Relaxed crystal structures

Sc3B2C3 (Cmmm), relaxed in r2SCAN:
{"group": "Cmmm", "cell": {"a": 3.229, "b": 16.922, "c": 3.349}, "sites": [["Sc", "2a", 0, 0, 0], ["Sc", "4j", 0, 0.3643, 0.5], ["C", "2c", 0.5, 0, 0.5], ["C", "4i", 0, 0.1352, 0], ["B", "4i", 0, 0.2213, 0]]}

Sc7B2N5H2 (P3m1), relaxed in r2SCAN:
{"group": "P3m1", "cell": {"a": 3.175, "c": 19.509}, "sites": [["Sc", "1a", 0, 0, 0], ["B", "1b", "1/3", "2/3", 0.0897], ["B", "1c", "2/3", "1/3", 0.0892], ["Sc", "1a", 0, 0, 0.1841], ["N", "1c", "2/3", "1/3", 0.2473], ["Sc", "1b", "1/3", "2/3", 0.3162], ["N", "1a", 0, 0, 0.3811], ["Sc", "1c", "2/3", "1/3", 0.4484], ["N", "1b", "1/3", "2/3", 0.5148], ["Sc", "1a", 0, 0, 0.5807], ["N", "1c", "2/3", "1/3", 0.6484], ["Sc", "1b", "1/3", "2/3", 0.713], ["N", "1a", 0, 0, 0.7817], ["Sc", "1c", "2/3", "1/3", 0.8467], ["H", "1a", 0, 0, 0.8992], ["H", "1c", "2/3", "1/3", 0.9561]]}

Sc3B2CHF (P3m1), relaxed in r2SCAN:
{"group": "P3m1", "cell": {"a": 3.227, "c": 9.772}, "sites": [["Sc", "1a", 0, 0, 0], ["B", "1b", "1/3", "2/3", 0.1782], ["B", "1c", "2/3", "1/3", 0.1713], ["Sc", "1a", 0, 0, 0.3697], ["C", "1c", "2/3", "1/3", 0.5037], ["Sc", "1b", "1/3", "2/3", 0.6285], ["F", "1a", 0, 0, 0.7535], ["H", "1b", "1/3", "2/3", 0.9149]]}

Sc7B2N5H2 (R3m), relaxed in r2SCAN:
{"group": "R3m", "cell": {"a": 3.186, "c": 58.086}, "sites": [["Sc", "3a", 0, 0, 0], ["B", "3a", 0, 0, 0.6968], ["B", "3a", 0, 0, 0.3623], ["Sc", "3a", 0, 0, 0.0614], ["N", "3a", 0, 0, 0.4159], ["Sc", "3a", 0, 0, 0.7723], ["N", "3a", 0, 0, 0.1274], ["Sc", "3a", 0, 0, 0.4833], ["N", "3a", 0, 0, 0.839], ["Sc", "3a", 0, 0, 0.1943], ["N", "3a", 0, 0, 0.5505], ["Sc", "3a", 0, 0, 0.9053], ["N", "3a", 0, 0, 0.2621], ["Sc", "3a", 0, 0, 0.6162], ["H", "3a", 0, 0, 0.9644], ["H", "3a", 0, 0, 0.6516]]}

Sc6B8NF (R3m), relaxed in r2SCAN:
{"group": "R3m", "cell": {"a": 3.155, "c": 59.011}, "sites": [["Sc", "3a", 0, 0, 0], ["Sc", "3a", 0, 0, 0.0578], ["Sc", "3a", 0, 0, 0.1173], ["Sc", "3a", 0, 0, 0.177], ["Sc", "3a", 0, 0, 0.2365], ["Sc", "3a", 0, 0, 0.6115], ["B", "3a", 0, 0, 0.3613], ["B", "3a", 0, 0, 0.6936], ["B", "3a", 0, 0, 0.4209], ["B", "3a", 0, 0, 0.7543], ["B", "3a", 0, 0, 0.4807], ["B", "3a", 0, 0, 0.814], ["B", "3a", 0, 0, 0.5406], ["B", "3a", 0, 0, 0.8734], ["N", "3a", 0, 0, 0.9274], ["F", "3a", 0, 0, 0.3041]]}

Sc6B8NF (P3m1), relaxed in r2SCAN:
{"group": "P3m1", "cell": {"a": 3.157, "c": 20.055}, "sites": [["Sc", "1a", 0, 0, 0], ["Sc", "1a", 0, 0, 0.1735], ["Sc", "1a", 0, 0, 0.3492], ["Sc", "1a", 0, 0, 0.5251], ["Sc", "1a", 0, 0, 0.7], ["Sc", "1b", "1/3", "2/3", 0.824], ["B", "1b", "1/3", "2/3", 0.0855], ["B", "1c", "2/3", "1/3", 0.0855], ["B", "1b", "1/3", "2/3", 0.2619], ["B", "1c", "2/3", "1/3", 0.262], ["B", "1b", "1/3", "2/3", 0.4376], ["B", "1c", "2/3", "1/3", 0.4376], ["B", "1b", "1/3", "2/3", 0.614], ["B", "1c", "2/3", "1/3", 0.6122], ["N", "1c", "2/3", "1/3", 0.7709], ["F", "1a", 0, 0, 0.8916]]}

Sc6B8NCl (R3m), relaxed in r2SCAN:
{"group": "R3m", "cell": {"a": 3.179, "c": 61.329}, "sites": [["Sc", "3a", 0, 0, 0], ["Sc", "3a", 0, 0, 0.0554], ["Sc", "3a", 0, 0, 0.1126], ["Sc", "3a", 0, 0, 0.1699], ["Sc", "3a", 0, 0, 0.2272], ["Sc", "3a", 0, 0, 0.6002], ["B", "3a", 0, 0, 0.36], ["B", "3a", 0, 0, 0.6927], ["B", "3a", 0, 0, 0.4174], ["B", "3a", 0, 0, 0.7507], ["B", "3a", 0, 0, 0.4748], ["B", "3a", 0, 0, 0.8081], ["B", "3a", 0, 0, 0.5323], ["B", "3a", 0, 0, 0.8651], ["N", "3a", 0, 0, 0.9167], ["Cl", "3a", 0, 0, 0.2998]]}

Sc6B6N2HF (R3m), relaxed in r2SCAN:
{"group": "R3m", "cell": {"a": 3.16, "c": 59.647}, "sites": [["Sc", "3a", 0, 0, 0], ["Sc", "3a", 0, 0, 0.0585], ["Sc", "3a", 0, 0, 0.1175], ["Sc", "3a", 0, 0, 0.1769], ["Sc", "3a", 0, 0, 0.8859], ["Sc", "3a", 0, 0, 0.5956], ["B", "3a", 0, 0, 0.3616], ["B", "3a", 0, 0, 0.6957], ["B", "3a", 0, 0, 0.4212], ["B", "3a", 0, 0, 0.7545], ["B", "3a", 0, 0, 0.4798], ["B", "3a", 0, 0, 0.8136], ["N", "3a", 0, 0, 0.5321], ["N", "3a", 0, 0, 0.2435], ["F", "3a", 0, 0, 0.9485], ["H", "3a", 0, 0, 0.6498]]}

Sc6B8NF (R3m), relaxed in r2SCAN:
{"group": "R3m", "cell": {"a": 3.155, "c": 60.348}, "sites": [["Sc", "3a", 0, 0, 0], ["Sc", "3a", 0, 0, 0.0567], ["Sc", "3a", 0, 0, 0.1149], ["Sc", "3a", 0, 0, 0.1733], ["Sc", "3a", 0, 0, 0.2318], ["Sc", "3a", 0, 0, 0.6068], ["B", "3a", 0, 0, 0.3598], ["B", "3a", 0, 0, 0.6942], ["B", "3a", 0, 0, 0.4191], ["B", "3a", 0, 0, 0.7524], ["B", "3a", 0, 0, 0.4775], ["B", "3a", 0, 0, 0.8108], ["B", "3a", 0, 0, 0.536], ["B", "3a", 0, 0, 0.8689], ["N", "3a", 0, 0, 0.921], ["F", "3a", 0, 0, 0.6429]]}

Sc6B8NF (P3m1), relaxed in PBEsol:
{"group": "P3m1", "cell": {"a": 3.131, "c": 19.939}, "sites": [["Sc", "1a", 0, 0, 0], ["Sc", "1a", 0, 0, 0.1725], ["Sc", "1a", 0, 0, 0.3477], ["Sc", "1a", 0, 0, 0.5247], ["Sc", "1b", "1/3", "2/3", 0.6507], ["Sc", "1b", "1/3", "2/3", 0.8227], ["B", "1b", "1/3", "2/3", 0.0848], ["B", "1c", "2/3", "1/3", 0.0849], ["B", "1b", "1/3", "2/3", 0.2605], ["B", "1c", "2/3", "1/3", 0.2606], ["B", "1b", "1/3", "2/3", 0.4354], ["B", "1c", "2/3", "1/3", 0.4341], ["B", "1a", 0, 0, 0.7403], ["B", "1c", "2/3", "1/3", 0.7447], ["N", "1c", "2/3", "1/3", 0.5887], ["F", "1a", 0, 0, 0.8934]]}

Sc8HfB12N2F (P-3m1), relaxed in PBEsol:
{"group": "P-3m1", "cell": {"a": 3.141, "c": 28.842}, "sites": [["Hf", "1a", 0, 0, 0], ["Sc", "2c", 0, 0, 0.1201], ["Sc", "2c", 0, 0, 0.2406], ["Sc", "2c", 0, 0, 0.3611], ["Sc", "2d", "1/3", "2/3", 0.4452], ["B", "2d", "1/3", "2/3", 0.0597], ["B", "2d", "1/3", "2/3", 0.9403], ["B", "2d", "1/3", "2/3", 0.1805], ["B", "2d", "1/3", "2/3", 0.8195], ["B", "2d", "1/3", "2/3", 0.3015], ["B", "2d", "1/3", "2/3", 0.6995], ["N", "2d", "1/3", "2/3", 0.5907], ["F", "1b", 0, 0, 0.5]]}

Sc8HfB12N2F (R3m), relaxed in PBEsol:
{"group": "R3m", "cell": {"a": 3.139, "c": 87.989}, "sites": [["Hf", "3a", 0, 0, 0], ["Sc", "3a", 0, 0, 0.0394], ["Sc", "3a", 0, 0, 0.9606], ["Sc", "3a", 0, 0, 0.0789], ["Sc", "3a", 0, 0, 0.9211], ["Sc", "3a", 0, 0, 0.1184], ["Sc", "3a", 0, 0, 0.8815], ["Sc", "3a", 0, 0, 0.813], ["Sc", "3a", 0, 0, 0.1867], ["B", "3a", 0, 0, 0.3529], ["B", "3a", 0, 0, 0.3138], ["B", "3a", 0, 0, 0.6863], ["B", "3a", 0, 0, 0.6471], ["B", "3a", 0, 0, 0.3925], ["B", "3a", 0, 0, 0.2742], ["B", "3a", 0, 0, 0.7258], ["B", "3a", 0, 0, 0.6075], ["B", "3a", 0, 0, 0.4319], ["B", "3a", 0, 0, 0.2346], ["B", "3a", 0, 0, 0.7655], ["B", "3a", 0, 0, 0.5681], ["N", "3a", 0, 0, 0.4675], ["N", "3a", 0, 0, 0.5328], ["F", "3a", 0, 0, 0.1618]]}

Sc8HfB12N2F (P-3m1), relaxed in r2SCAN:
{"group": "P-3m1", "cell": {"a": 3.159, "c": 29.14}, "sites": [["Hf", "1a", 0, 0, 0], ["Sc", "2c", 0, 0, 0.1202], ["Sc", "2c", 0, 0, 0.2409], ["Sc", "2c", 0, 0, 0.3613], ["Sc", "2d", "1/3", "2/3", 0.4453], ["B", "2d", "1/3", "2/3", 0.0597], ["B", "2d", "1/3", "2/3", 0.9404], ["B", "2d", "1/3", "2/3", 0.1807], ["B", "2d", "1/3", "2/3", 0.8193], ["B", "2d", "1/3", "2/3", 0.3021], ["B", "2d", "1/3", "2/3", 0.6991], ["N", "2d", "1/3", "2/3", 0.5898], ["F", "1b", 0, 0, 0.5]]}

Sc8HfB12N2F (R3m), relaxed in r2SCAN:
{"group": "R3m", "cell": {"a": 3.156, "c": 89.029}, "sites": [["Hf", "3a", 0, 0, 0], ["Sc", "3a", 0, 0, 0.0394], ["Sc", "3a", 0, 0, 0.9607], ["Sc", "3a", 0, 0, 0.0789], ["Sc", "3a", 0, 0, 0.9212], ["Sc", "3a", 0, 0, 0.1183], ["Sc", "3a", 0, 0, 0.8815], ["Sc", "3a", 0, 0, 0.813], ["Sc", "3a", 0, 0, 0.1866], ["B", "3a", 0, 0, 0.3529], ["B", "3a", 0, 0, 0.3138], ["B", "3a", 0, 0, 0.6862], ["B", "3a", 0, 0, 0.6472], ["B", "3a", 0, 0, 0.3925], ["B", "3a", 0, 0, 0.2742], ["B", "3a", 0, 0, 0.7258], ["B", "3a", 0, 0, 0.6076], ["B", "3a", 0, 0, 0.4319], ["B", "3a", 0, 0, 0.2345], ["B", "3a", 0, 0, 0.7656], ["B", "3a", 0, 0, 0.5682], ["N", "3a", 0, 0, 0.4677], ["N", "3a", 0, 0, 0.5328], ["F", "3a", 0, 0, 0.1612]]}

Sc6B8NF (P21/m), relaxed in r2SCAN:
{"group": "P2_1/m", "cell": {"a": 5.479, "b": 3.158, "c": 19.562, "beta": 95.14}, "sites": [["Sc", "2e", 0.715, 0.25, -0.0051], ["Sc", "2e", 0.1501, 0.25, 0.1443], ["Sc", "2e", 0.1924, 0.25, 0.3195], ["Sc", "2e", 0.2501, 0.25, 0.5002], ["Sc", "2e", 0.3081, 0.25, 0.6802], ["Sc", "2e", 0.3795, 0.25, 0.8595], ["B", "2e", 0.8295, 0.25, 0.2264], ["B", "2e", 0.8877, 0.25, 0.4096], ["B", "2e", 0.9454, 0.25, 0.5906], ["B", "2e", 0.0053, 0.25, 0.7716], ["B", "2e", 0.4979, 0.25, 0.2305], ["B", "2e", 0.5542, 0.25, 0.4098], ["B", "2e", 0.6125, 0.25, 0.5905], ["B", "2e", 0.6711, 0.25, 0.7721], ["N", "2e", 0.4376, 0.25, 0.0667], ["F", "2e", 0.0564, 0.25, 0.9407]]}
